Relaxed structures from a DFT study of the reaction Si-N + HF → Si-F + H-N of one molecule with one Si-N bond in silicon-rich hydrogenated amorphous silicon nitride (SiN:H) with 13% H (modelled as Si52N56H16)

They can include metastable forms, forms that only their symmetry keeps from distorting, and reference structures, such as a clean host or a free molecule. Many lattices were held, and may come from another functional. Learned potentials proposed many of the starting structures, and made any amorphous part.

A cell of the film with the gas or its products, at a minimum along the reaction's path (1 F, 17 H, 56 N and 52 Si atoms), relaxed in r2SCAN+rVV10:
126
Lattice="10.9977 -0.0205 -0.093 -0.0211 11.4647 -0.0557 -0.0921 -0.0551 11.6884" pbc="T T T"
N 9.843 7.189 -0.054
N 7.217 10.777 0.004
Si 2.024 4.723 0.144
N 1.185 1.146 0.312
N 2.987 8.441 0.297
Si 5.162 3.754 0.352
Si 8.848 11.149 0.395
N 8.846 1.375 0.946
Si 7.401 5.686 0.942
Si 5.845 11.396 0.855
Si 7.771 2.761 1.017
N 8.683 4.297 1.028
Si 8.81 8.203 0.99
Si 4.563 8.578 0.991
H 4.44 2.723 1.136
N 0.956 9.963 1.243
N 5.756 5.137 1.334
Si 1.542 8.314 1.263
N 9.29 9.815 1.605
N 3.032 4.797 1.673
N 4.892 10.164 1.657
Si 1.093 1.557 1.985
N 7.999 6.98 2.024
N 0.768 3.307 2.135
Si 10.17 4.125 2.179
Si 4.438 5.771 2.24
N 4.321 7.515 2.371
Si 10.766 10.264 2.376
N 10.86 0.521 2.575
Si 9.408 1.345 2.594
N 6.886 2.63 2.558
Si 6.616 0.947 2.902
N 10.274 5.685 2.894
N 1.599 7.752 2.888
Si 2.202 3.932 2.967
Si 4.266 10.921 3.111
N 9.485 2.95 3.209
N 8.222 0.485 3.43
Si 8.682 6.255 3.457
Si 2.714 1.133 3.62
Si 3.168 8.098 3.612
Si 0.69 6.463 3.727
Si 7.911 3.296 3.821
H -0.023 9.626 3.765
N 7.55 4.966 3.928
N 4.598 5.424 3.914
N 1.789 5.187 4.008
N 5.515 0.34 4.12
N 3.067 2.802 4.072
N 3.544 9.68 4.064
H 6.706 8.277 4.533
Si 6.03 5.124 4.819
Si 3.174 5.668 4.867
N 8.976 7.166 4.919
Si 8.452 0.771 5.096
N 2.973 7.311 5.146
N 2.288 0.339 5.162
N 7.919 2.42 5.317
H 9.864 0.618 5.463
N 5.543 3.617 5.544
Si 3.827 3.211 5.65
Si 10.544 6.579 5.625
Si 7.429 7.586 5.63
Si 3.087 10.343 5.606
N 7.44 11.025 5.732
Si 5.846 0.089 5.836
H 9.509 9.61 5.787
H 10.22 5.176 6.02
N 6.464 6.234 6.094
H -0.04 10.658 6.072
H 0.683 2.169 6.211
N 3.257 4.739 6.239
Si 6.749 2.864 6.492
N 4.554 10.628 6.489
Si 1.823 1.293 6.553
Si 2.228 7.678 6.655
N 2.087 9.377 6.655
Si 8.433 10.049 6.665
N 3.266 2.176 6.943
N 6.091 1.397 6.97
N 0.583 7.177 7.019
N 7.621 8.575 7.018
Si 0.661 10.233 7.268
Si 3.934 5.331 7.698
Si 6.258 5.551 7.706
N 7.099 4.004 7.751
N 3.263 6.939 7.835
N 1.44 0.218 7.874
N 8.881 11.045 8.019
H 8.246 0.342 8.239
H 7.937 3.947 8.332
N 10.689 9.309 8.349
Si 4.594 10.516 8.267
Si 6.913 8.344 8.537
Si 5.636 1.142 8.617
Si 3.683 2.464 8.642
Si 0.013 7.63 8.618
N 5.245 8.925 8.706
H 9.777 6.828 8.755
N 3.508 4.147 8.906
N 6.816 6.673 8.976
Si 2.523 -0.041 9.213
Si 3.999 7.767 9.153
Si 9.413 10.065 9.319
H 6.823 1.285 9.5
N 7.965 9.081 9.69
N 2.7 1.614 9.79
H 0.253 2.604 10.005
N 1.014 7.514 10.042
F 9.138 4.363 10.128
N 4.499 6.371 10.171
N 1.778 10.351 10.304
Si 2.319 8.679 10.374
H 6.79 2.94 10.517
Si 3.736 4.852 10.465
Si 6.142 6.611 10.662
Si 1.47 2.358 10.831
H 9.208 6.944 10.786
N 9.959 10.79 10.815
H 9.01 4.328 11.101
Si 7.223 9.067 11.273
N 6.514 2.902 11.493
N 5.761 8.183 11.507
Si 0.663 10.909 11.497
H 4.907 0.581 11.617
Si 0.438 6.766 11.553

A cell of the film with the gas or its products, at a minimum along the reaction's path (1 F, 17 H, 56 N and 52 Si atoms), relaxed in r2SCAN+rVV10:
126
Lattice="10.9977 -0.0205 -0.093 -0.0211 11.4647 -0.0557 -0.0921 -0.0551 11.6884" pbc="T T T"
H 9.153 4.41 0.012
N 9.764 7.288 -0.027
N 7.184 10.805 -0.019
Si 2.036 4.714 0.196
N 1.198 1.109 0.335
Si 5.17 3.765 0.344
N 2.931 8.387 0.277
Si 8.826 11.14 0.383
Si 5.81 11.401 0.843
N 8.855 1.364 0.932
Si 7.326 5.798 0.93
Si 7.773 2.721 0.994
N 8.766 4.271 0.963
Si 8.765 8.26 1.013
Si 4.498 8.568 0.968
H 4.477 2.711 1.121
Si 1.442 8.195 1.187
N 0.912 9.901 1.219
N 5.764 5.139 1.347
N 9.242 9.859 1.624
N 4.855 10.16 1.63
N 3.09 4.748 1.703
Si 1.115 1.507 2.008
N 7.972 7.003 2.053
N 0.812 3.252 2.2
Si 10.272 4.092 2.238
Si 4.438 5.765 2.256
N 4.3 7.507 2.356
Si 10.755 10.239 2.363
N 6.901 2.64 2.532
N 10.861 0.497 2.591
Si 9.414 1.324 2.584
N 1.571 7.709 2.85
Si 6.604 0.948 2.888
N 10.268 5.664 2.901
Si 2.249 3.906 2.989
Si 4.254 10.905 3.102
N 9.478 2.94 3.189
N 8.207 0.494 3.417
Si 8.678 6.247 3.46
Si 2.727 1.109 3.633
Si 3.125 8.088 3.579
Si 0.694 6.443 3.724
H 10.947 9.561 3.653
Si 7.915 3.287 3.818
N 7.551 4.955 3.917
N 4.606 5.436 3.93
N 1.793 5.162 4.012
N 3.524 9.663 4.05
N 5.513 0.329 4.108
N 3.096 2.776 4.085
H 6.697 8.267 4.534
Si 6.034 5.118 4.823
Si 3.172 5.666 4.873
N 8.973 7.161 4.915
Si 8.446 0.758 5.083
N 2.937 7.307 5.125
N 2.288 0.325 5.168
N 7.922 2.412 5.311
H 9.861 0.607 5.441
N 5.547 3.609 5.543
Si 10.539 6.569 5.614
Si 7.427 7.583 5.63
Si 3.081 10.325 5.598
Si 3.833 3.199 5.658
N 7.437 11.01 5.715
Si 5.844 0.073 5.825
H 9.508 9.608 5.794
H 10.209 5.167 6.011
N 6.474 6.224 6.096
H -0.035 10.667 6.053
H 0.691 2.166 6.2
N 3.26 4.728 6.239
Si 6.75 2.85 6.485
N 4.552 10.612 6.476
Si 1.825 1.286 6.552
Si 2.208 7.672 6.643
N 2.079 9.373 6.655
Si 8.427 10.045 6.666
N 3.268 2.164 6.947
N 6.092 1.383 6.963
N 0.562 7.184 6.999
N 7.609 8.573 7.016
Si 0.652 10.239 7.257
N 7.107 3.994 7.745
Si 3.923 5.319 7.704
Si 6.251 5.541 7.704
N 3.251 6.927 7.812
N 1.431 0.219 7.871
N 8.846 11.053 8.019
H 8.187 0.328 8.238
H 8.014 3.976 8.212
N 10.664 9.331 8.325
Si 4.575 10.5 8.256
Si 6.896 8.343 8.532
Si 5.622 1.124 8.605
Si 3.674 2.45 8.649
Si -0.026 7.644 8.589
H 9.695 6.908 8.67
N 5.223 8.908 8.695
N 3.502 4.132 8.908
N 6.81 6.665 8.976
Si 3.957 7.764 9.139
Si 2.487 11.409 9.158
Si 9.393 10.07 9.313
H 6.812 1.26 9.491
N 7.938 9.083 9.692
N 2.704 1.591 9.797
N 0.962 7.518 10.009
H 0.274 2.595 10.064
N 4.466 6.363 10.15
N 1.759 10.337 10.296
F 10.566 5.333 10.378
Si 2.261 8.649 10.359
H 6.724 2.808 10.485
Si 3.716 4.835 10.472
Si 6.093 6.633 10.632
H 9.11 7.119 10.809
N 9.937 10.788 10.809
Si 1.507 2.347 10.877
Si 7.181 9.088 11.272
Si 0.279 6.602 11.402
N 6.543 2.939 11.473
N 5.719 8.19 11.487
Si 0.648 10.88 11.499
H 4.878 0.61 11.619

A cell of the film after the reaction (1 F, 17 H, 56 N and 52 Si atoms), relaxed in r2SCAN+rVV10:
126
Lattice="10.9977 -0.0205 -0.093 -0.0211 11.4647 -0.0557 -0.0921 -0.0551 11.6884" pbc="T T T"
N 9.809 7.195 -0.113
N 7.147 10.804 -0.066
H 8.929 4.49 0.14
Si 2.021 4.799 0.163
N 2.956 8.456 0.299
Si 8.778 11.18 0.314
N 1.222 1.151 0.351
Si 4.954 3.705 0.411
F 10.486 3.934 0.594
N 8.1 4.355 0.704
N 8.723 1.417 0.821
Si 5.765 11.401 0.808
Si 7.528 2.734 0.92
Si 7.152 5.769 0.872
Si 8.749 8.201 0.921
Si 4.532 8.599 0.986
N 0.907 9.969 1.234
H 4.202 2.743 1.259
N 5.598 5.143 1.307
Si 1.511 8.331 1.267
N 9.213 9.824 1.527
N 2.973 4.856 1.716
N 4.902 10.145 1.684
N 7.962 6.966 1.956
Si 1.165 1.446 2.066
Si 10.53 4.02 2.225
Si 4.364 5.815 2.249
Si 10.672 10.265 2.325
Si 9.352 1.379 2.427
N 0.985 3.135 2.432
N 4.301 7.544 2.374
N 10.785 0.522 2.493
N 6.802 2.639 2.533
N 10.324 5.624 2.827
Si 6.577 0.952 2.864
N 1.595 7.756 2.892
N 9.43 3.001 2.979
Si 2.345 3.906 3.071
Si 4.304 10.895 3.138
N 8.205 0.522 3.327
Si 8.701 6.213 3.356
Si 3.159 8.11 3.622
H 10.865 9.599 3.621
Si 2.779 1.075 3.671
Si 7.906 3.314 3.714
Si 0.717 6.436 3.712
N 7.546 4.972 3.861
N 4.593 5.441 3.916
N 5.553 0.318 4.121
N 3.195 2.753 4.109
N 1.82 5.171 4.064
N 3.567 9.671 4.1
H 6.717 8.292 4.485
Si 6.05 5.133 4.784
N 8.989 7.149 4.826
Si 3.198 5.682 4.908
Si 8.496 0.777 4.988
N 2.326 0.325 5.213
N 7.982 2.438 5.225
N 2.971 7.322 5.157
H 9.918 0.614 5.319
N 5.601 3.628 5.528
Si 10.538 6.581 5.585
Si 7.455 7.592 5.565
Si 3.133 10.34 5.642
Si 3.904 3.197 5.675
N 7.511 11.029 5.663
Si 5.912 0.083 5.819
H 9.575 9.592 5.757
H 10.199 5.193 6.021
N 6.49 6.246 6.055
H 0.002 10.697 6.085
H 0.75 2.197 6.226
N 3.312 4.725 6.255
Si 6.831 2.871 6.432
N 4.614 10.641 6.495
Si 1.876 1.306 6.581
Si 8.488 10.051 6.613
Si 2.222 7.689 6.656
N 2.122 9.391 6.698
N 6.176 1.404 6.937
N 3.331 2.17 6.971
N 0.568 7.199 6.99
N 7.656 8.579 6.963
Si 0.693 10.264 7.284
N 7.166 4.025 7.693
Si 3.958 5.338 7.714
Si 6.286 5.563 7.668
N 3.252 6.937 7.826
N 1.471 0.245 7.904
N 8.908 11.061 7.966
H 8.267 0.359 8.156
H 8.021 3.973 8.244
N 10.696 9.332 8.337
Si 4.636 10.542 8.272
Si 6.924 8.357 8.479
Si 5.706 1.163 8.586
Si 0.016 7.655 8.598
Si 3.735 2.471 8.667
H 9.78 6.845 8.735
N 5.251 8.925 8.666
N 3.526 4.153 8.915
N 6.822 6.69 8.948
Si 3.98 7.795 9.127
Si 2.557 -0.017 9.242
Si 9.411 10.094 9.286
H 6.916 1.319 9.438
N 7.951 9.116 9.642
N 2.753 1.632 9.827
H 0.324 2.631 10.043
N 1.006 7.54 10.029
N 4.463 6.39 10.128
N 1.776 10.375 10.309
Si 2.307 8.702 10.371
Si 3.699 4.88 10.467
H 6.39 2.715 10.552
Si 6.08 6.676 10.617
H 9.218 7.045 10.686
N 9.944 10.832 10.78
Si 1.528 2.377 10.892
Si 7.164 9.099 11.214
N 5.682 8.25 11.447
N 6.126 2.592 11.526
Si 0.42 6.795 11.543
Si 0.647 10.935 11.493
H 4.718 0.415 11.575

A cell of the film with the gas or its products, at a minimum along the reaction's path (1 F, 17 H, 56 N and 52 Si atoms), relaxed in r2SCAN+rVV10:
126
Lattice="11.2671 -0.0066 -0.0688 -0.0067 11.2445 -0.048 -0.0685 -0.0476 11.0235" pbc="T T T"
H 11.208 4.333 0.203
Si 9.143 6.762 0.162
H 5.337 8.692 0.254
H 9.595 1.246 0.548
Si 2.029 0.145 0.554
H 0.577 0.395 0.566
N 2.814 1.65 0.582
N 4.846 5.917 0.578
Si 2.31 7.416 0.612
Si 3.496 4.787 0.729
N 7.725 5.984 0.765
Si 0.16 8.435 0.801
Si 8.176 1.157 0.926
H 10.212 10.807 1.157
N 7.517 2.689 1.363
N 2.235 5.821 1.353
N 5.07 0.748 1.49
N 10.06 7.556 1.475
N 3.54 8.192 1.718
N 4.089 3.599 1.902
Si 3.798 1.881 1.993
Si 4.732 6.982 1.953
N 2.324 10.564 1.998
H 0.006 3.872 2.127
N 10.424 10.804 2.158
N 7.751 0.184 2.27
Si 0.68 9.985 2.349
Si 7.266 5.977 2.418
N 6.284 7.408 2.424
Si 6.092 0.27 2.75
Si 3.565 9.564 2.805
Si 7.302 2.961 3.092
N 6.529 4.537 3.056
Si 2.431 5.919 3.076
Si 8.998 10.688 3.081
Si 9.411 7.688 3.199
N 5.386 9.979 3.151
Si 4.832 4.444 3.282
N 4.142 6.01 3.271
N 8.333 9.083 3.336
N 8.606 6.175 3.383
Si 0.388 3.858 3.547
Si 6.591 8.704 3.488
H 0.682 9.267 3.608
N 3.308 1.488 3.696
N 6.126 1.753 3.731
N 1.982 4.423 3.761
H 1.128 11.205 3.926
N 1.63 7.086 4.037
N 8.776 3.159 4.102
N 0.227 2.289 4.222
Si 1.66 1.254 4.392
N 10.782 5.018 4.387
Si 9.069 4.894 4.466
N 9.365 0.328 4.567
Si 4.739 2.011 4.736
N 10.359 7.713 4.669
N 4.458 3.714 4.794
Si 2.305 8.547 4.804
Si 9.922 1.932 4.907
Si 0.254 6.484 4.936
N 6.338 8.044 5.023
H 5.762 7.204 5.062
Si 2.845 4.239 5.264
H 8.479 5.195 5.788
N 1.033 9.442 5.759
Si 8.987 10.536 5.854
Si 10.57 8.858 5.97
N 7.216 10.468 6.042
N 1.801 1.078 6.098
N 3.308 7.824 6.093
H 7.626 1.738 6.239
N 5.072 1.327 6.328
Si 6.404 8.973 6.442
Si 2.603 6.274 6.521
N 0.853 6.476 6.544
H 10.369 4.508 6.713
Si 1.645 10.74 6.748
Si 6.691 0.741 6.806
N 10.215 1.939 6.778
Si 2.127 2.672 6.759
H 8.024 7.415 6.987
F 5.138 5.555 7.134
Si 4.143 8.876 7.203
N 3.182 10.315 7.44
Si 10.178 0.279 7.539
Si 4.208 2.261 7.53
N 7.41 8.061 7.487
Si 10.678 3.412 7.625
N 10.309 8.21 7.662
H 4.338 5.584 7.77
H 7.445 3.458 7.914
N 1.151 3.412 8.005
N 0.465 10.866 8.025
H 5.084 3.302 8.093
Si 0.344 7.105 8.073
N 2.929 5.878 8.242
H 6.162 5.782 8.484
N 1.537 8.196 8.651
N 4.258 8.225 8.825
N 9.148 10.751 8.775
N 3.353 1.47 8.856
Si 7.823 0.62 9.03
Si 1.835 4.698 8.978
Si 3.441 11.024 8.984
Si 8.199 2.95 9.103
N 9.781 3.706 9.097
Si 7.155 7.757 9.126
Si 9.624 9.064 9.141
N 0.426 5.744 9.248
N 6.619 6.139 9.326
Si 2.885 7.358 9.316
Si 0.96 9.699 9.27
N 4.939 10.702 9.734
Si 5.397 9.025 9.861
N 8.623 7.948 9.996
Si 10.421 4.991 10.14
N 2.247 10.458 10.094
Si 3.505 2.42 10.27
N 2.869 4.028 10.256
N 10.945 9.237 10.255
N 5.236 2.306 10.457
N 7.221 0.391 10.659
Si 6.291 5.455 10.835
Si 5.544 0.648 10.868
Si 6.655 3.24 10.9

A cell of the film after the reaction (1 F, 17 H, 56 N and 52 Si atoms), relaxed in r2SCAN+rVV10:
126
Lattice="11.2671 -0.0066 -0.0688 -0.0067 11.2445 -0.048 -0.0685 -0.0476 11.0235" pbc="T T T"
H 11.223 4.319 0.176
Si 9.146 6.751 0.158
H 5.344 8.694 0.245
H 9.597 1.243 0.529
Si 2.028 0.14 0.552
H 0.578 0.4 0.553
N 2.822 1.64 0.584
N 4.839 5.915 0.571
Si 3.491 4.783 0.743
N 7.713 5.982 0.735
Si 2.308 7.435 0.654
Si 0.152 8.436 0.801
Si 8.182 1.147 0.92
H 10.217 10.823 1.142
N 7.525 2.68 1.359
N 2.237 5.824 1.356
N 5.08 0.743 1.488
N 10.06 7.547 1.469
N 3.553 8.193 1.735
N 4.091 3.591 1.901
Si 3.806 1.87 1.994
Si 4.742 6.979 1.957
N 2.32 10.554 1.99
H -0.007 3.893 2.135
N 10.428 10.82 2.143
N 7.759 0.167 2.259
Si 0.673 9.988 2.345
Si 7.278 5.965 2.403
N 6.299 7.399 2.42
Si 6.102 0.258 2.748
Si 3.56 9.566 2.824
N 6.537 4.528 3.045
Si 7.313 2.954 3.091
Si 2.437 5.925 3.083
Si 9.009 10.676 3.071
Si 9.441 7.663 3.215
N 5.399 9.971 3.153
Si 4.841 4.435 3.281
N 4.153 6 3.267
N 8.359 9.067 3.339
N 8.628 6.151 3.361
Si 6.609 8.694 3.488
Si 0.391 3.861 3.552
H 0.649 9.272 3.605
N 3.318 1.471 3.694
N 6.142 1.739 3.731
N 1.987 4.424 3.758
H 1.138 11.196 3.922
N 1.635 7.104 4.012
N 8.789 3.155 4.097
N 0.234 2.28 4.205
Si 1.665 1.248 4.386
N 10.805 5.008 4.421
Si 9.092 4.89 4.468
N 9.375 0.32 4.556
Si 4.752 1.999 4.732
N 10.386 7.667 4.695
N 4.467 3.692 4.784
Si 2.284 8.557 4.805
Si 9.93 1.925 4.894
Si 0.33 6.456 4.994
N 6.356 8.042 5.024
H 5.798 7.191 5.086
Si 2.852 4.228 5.256
N 1.016 9.46 5.75
H 8.476 5.194 5.778
Si 8.993 10.527 5.841
Si 10.572 8.845 5.961
N 7.223 10.474 6.032
N 1.794 1.079 6.094
N 3.309 7.911 6.066
H 7.636 1.74 6.242
N 5.083 1.341 6.338
Si 6.415 8.98 6.435
Si 2.998 6.236 6.513
N 1.024 6.439 6.557
H 10.373 4.516 6.717
F 4.725 5.981 6.717
Si 1.638 10.743 6.744
Si 6.701 0.742 6.807
N 10.214 1.935 6.768
Si 2.115 2.674 6.751
H 8.042 7.424 6.976
Si 4.151 8.913 7.19
N 3.183 10.34 7.436
Si 10.176 0.27 7.53
Si 4.198 2.276 7.523
N 7.426 8.066 7.477
Si 10.666 3.407 7.616
N 10.337 8.181 7.639
H 7.436 3.43 7.914
N 1.14 3.394 8.015
Si 0.402 7.086 8.015
N 0.462 10.869 8.026
H 5.035 3.376 8.064
H 6.046 5.817 8.446
N 2.944 5.866 8.363
H 3.887 5.503 8.532
N 1.541 8.203 8.652
N 4.255 8.243 8.82
N 9.146 10.721 8.759
N 3.361 1.483 8.857
Si 7.83 0.597 9.025
Si 1.772 4.661 9.025
Si 3.439 11.035 8.981
Si 8.201 2.932 9.102
N 9.773 3.706 9.088
Si 7.146 7.746 9.106
Si 9.631 9.026 9.113
N 0.422 5.75 9.245
N 6.54 6.136 9.281
Si 0.951 9.703 9.267
Si 2.873 7.445 9.385
N 4.937 10.708 9.73
Si 5.406 9.034 9.854
N 8.625 7.904 9.965
Si 10.415 4.99 10.132
N 2.244 10.459 10.087
N 10.937 9.222 10.246
Si 3.511 2.415 10.279
N 2.86 4.018 10.269
N 5.242 2.305 10.453
N 7.223 0.381 10.653
Si 6.274 5.447 10.814
Si 5.549 0.646 10.866
Si 6.662 3.234 10.899

A cell of the film with the gas or its products, at a minimum along the reaction's path (1 F, 17 H, 56 N and 52 Si atoms), relaxed in r2SCAN+rVV10:
126
Lattice="11.4863 -0.1544 0.0192 -0.1547 11.3908 0.1011 0.0189 0.1016 11.1727" pbc="T T T"
H 4.083 8.008 0.129
N 4.774 5.566 0.23
Si 7.393 6.889 0.173
Si 5.038 3.812 0.441
Si 2.106 3.21 0.551
H 7.681 5.544 0.699
N 8.949 10.439 0.765
N 1.518 1.615 0.94
Si 0.853 10.022 0.894
H 4.248 10.34 0.947
N -0.052 6.659 1.024
Si 4.741 7.109 1.103
Si 9.423 8.872 1.248
N 6.371 7.588 1.409
N 7.899 1.469 1.472
Si 10.425 5.194 1.703
N 11.085 8.986 1.674
Si 7.991 11.205 1.984
N 4.764 3.418 2.102
N 2.03 3.921 2.082
Si 4.881 10.768 2.213
Si 0.365 7.736 2.314
N 6.551 10.281 2.263
N 1.775 10.63 2.277
H 7.523 3.804 2.409
Si 1.801 0.92 2.583
H 8.232 5.383 2.57
Si 4.838 1.72 2.728
N 2.01 7.977 2.747
N 8.654 8.408 2.709
Si 6.944 8.639 2.685
N 9.166 5.69 2.828
Si 7.77 2.428 2.876
Si 0.514 4.15 2.887
Si 3.501 4.435 2.853
Si 3.397 6.852 2.893
H 8.763 11.193 3.238
N 3.257 1.401 3.525
Si 2.316 9.56 3.504
N 4.063 9.837 3.539
N 6.321 1.865 3.65
Si 9.339 7.157 3.721
N 11.06 7.181 3.778
N 0.534 1.009 3.875
N 9.169 2.315 3.881
Si 10.939 2.276 4.04
N 1.139 4.923 4.334
N 6.42 8.395 4.303
N 4.039 7.23 4.447
H 8.953 2.822 4.747
Si 4.803 8.782 4.674
H 6.658 5.831 4.76
Si 2.638 4.049 4.921
Si 0.413 6.373 4.896
N 1.416 9.861 5.053
Si 0.894 0.04 5.32
Si 3.175 1.809 5.253
Si 6.361 2.076 5.33
N 8.702 7.332 5.333
Si 7.004 7.139 5.38
N 10.983 2.789 5.722
H 6.861 3.441 5.653
N 1.637 7.233 5.69
H 7.332 1.095 5.871
N 4.788 1.719 5.912
Si 3.285 6.67 5.875
N 10.695 5.829 6.079
N 3.18 4.991 6.225
N 2.149 0.831 6.284
N 10.98 -0.09 6.44
Si 1.149 8.69 6.38
N 4.643 9.14 6.367
Si 11.247 4.299 6.657
Si 9.832 7.227 6.657
H 5.048 10.014 6.703
N 10.923 8.562 6.842
Si 10.791 1.57 6.912
N 6.417 7.126 7.044
Si 4.754 7.659 7.286
Si 1.911 5.087 7.419
Si 4.991 1.4 7.607
H 7.583 11.329 7.737
H 10.383 4.152 7.829
H 8.421 4.306 7.789
Si 10.788 10.026 7.826
Si 2.036 1.278 8.004
N 9.504 1.871 8.032
N 1.935 8.691 7.991
H 4.974 11.352 7.965
N 0.536 2.118 8.067
N 6.47 2.172 8.148
N 7.603 4.729 8.222
N 9.019 7.208 8.211
N 3.574 2.055 8.292
Si 7.463 6.459 8.293
Si 7.923 1.206 8.355
Si 2.327 7.064 8.582
N 2.151 4.206 8.866
N 4.958 4.526 8.901
N 4.096 7.258 8.917
Si 6.456 3.698 8.973
Si 1.271 9.891 9.096
Si 10.784 2.22 9.247
Si 3.609 3.475 9.223
N 9.6 9.918 9.177
N 1.898 0.154 9.374
Si 9.655 8.137 9.593
H 4.624 8.803 9.566
F 5.066 9.659 9.571
Si 5.052 6.069 9.745
N 6.654 6.747 9.782
N 1.258 6.425 9.866
N 8.108 0.949 10.045
N 10.994 3.736 10.017
Si 1.086 4.667 10.127
H 8.998 5.258 10.238
N 10.809 0.924 10.369
Si 9.293 11.217 10.405
Si 0.247 7.567 10.624
N 6.508 3.317 10.738
N 1.197 9.072 10.672
Si 0.931 0.635 10.843
N 3.655 3.185 10.91
Si 9.59 4.136 10.999
Si 7.912 2.33 11.117
N 8.818 7.956 11.108

A cell of the film with the gas or its products, at a minimum along the reaction's path (1 F, 17 H, 56 N and 52 Si atoms), relaxed in r2SCAN+rVV10:
126
Lattice="11.4863 -0.1544 0.0192 -0.1547 11.3908 0.1011 0.0189 0.1016 11.1727" pbc="T T T"
N 4.779 5.582 0.23
Si 7.391 6.896 0.194
Si 5.031 3.826 0.447
Si 2.098 3.224 0.555
H 7.65 5.527 0.656
N 8.937 10.448 0.772
N 1.511 1.629 0.945
Si 0.844 10.034 0.901
N -0.068 6.675 1.032
H 4.243 10.36 0.951
Si 4.737 7.136 1.089
Si 9.415 8.886 1.26
N 6.374 7.586 1.432
N 7.89 1.478 1.483
Si 10.417 5.206 1.711
N 11.075 9.003 1.686
Si 7.982 11.214 1.993
N 4.756 3.435 2.108
N 2.022 3.936 2.086
Si 4.872 10.785 2.223
Si 0.351 7.75 2.321
N 6.54 10.291 2.268
N 1.767 10.646 2.283
H 7.512 3.813 2.412
Si 1.793 0.935 2.59
H 8.216 5.379 2.58
Si 4.829 1.738 2.738
N 1.996 7.994 2.748
N 8.647 8.424 2.722
Si 6.938 8.652 2.7
N 9.148 5.705 2.821
Si 7.759 2.44 2.885
Si 0.507 4.163 2.895
Si 3.494 4.456 2.855
Si 3.388 6.877 2.884
H 8.752 11.201 3.248
N 3.249 1.417 3.534
Si 2.305 9.576 3.51
N 4.053 9.854 3.542
N 6.31 1.881 3.663
Si 9.324 7.164 3.728
N 11.045 7.187 3.783
N 0.524 1.023 3.88
N 9.159 2.329 3.889
Si 10.93 2.289 4.047
N 1.133 4.934 4.341
N 6.411 8.414 4.316
N 4.028 7.252 4.442
H 6.637 5.844 4.746
Si 4.793 8.802 4.682
H 8.943 2.826 4.76
Si 2.639 4.068 4.929
Si 0.403 6.384 4.901
N 1.402 9.875 5.057
Si 0.883 0.055 5.326
Si 3.171 1.821 5.265
Si 6.351 2.089 5.344
N 8.683 7.33 5.339
Si 6.981 7.144 5.385
N 10.973 2.8 5.729
H 6.832 3.461 5.67
N 1.625 7.251 5.684
H 7.338 1.121 5.877
N 4.784 1.705 5.928
Si 3.278 6.699 5.876
N 10.686 5.841 6.085
N 3.175 5.017 6.23
N 2.138 0.847 6.29
N 10.968 -0.077 6.445
Si 1.133 8.702 6.384
N 4.646 9.172 6.373
Si 11.239 4.31 6.66
Si 9.817 7.236 6.66
H 5.122 10.014 6.696
N 10.904 8.575 6.844
Si 10.782 1.583 6.92
N 6.387 7.12 7.044
Si 4.728 7.698 7.308
Si 1.898 5.106 7.419
Si 4.982 1.401 7.626
H 7.582 11.341 7.736
H 10.379 4.165 7.837
Si 10.775 10.037 7.831
H 8.477 4.359 7.942
Si 2.027 1.29 8.011
N 9.496 1.884 8.043
N 1.914 8.7 7.994
H 4.955 11.354 8.018
N 0.528 2.127 8.075
N 6.462 2.178 8.159
N 9.001 7.219 8.216
N 3.565 2.069 8.3
N 7.594 4.75 8.267
Si 7.441 6.477 8.289
Si 7.917 1.212 8.361
Si 2.31 7.072 8.585
N 2.146 4.223 8.867
N 4.96 4.534 8.914
N 4.055 7.224 8.893
Si 6.447 3.699 8.989
F 6.078 9.392 9.12
Si 1.258 9.9 9.1
Si 3.602 3.491 9.227
N 9.59 9.926 9.185
Si 10.777 2.227 9.256
N 1.893 0.162 9.38
H 6.265 8.51 9.477
Si 9.647 8.146 9.598
Si 5.015 6.091 9.741
N 6.618 6.855 9.778
N 1.246 6.433 9.877
N 10.989 3.742 10.025
N 8.1 0.958 10.053
Si 1.08 4.678 10.13
H 9.004 5.267 10.251
N 10.801 0.929 10.376
Si 9.283 11.223 10.411
Si 0.236 7.576 10.63
N 1.177 9.085 10.678
Si 0.925 0.645 10.85
N 6.501 3.321 10.752
N 3.648 3.203 10.915
Si 9.589 4.139 11.011
Si 7.906 2.336 11.127
N 8.808 7.965 11.119
H 4.183 8.144 11.237
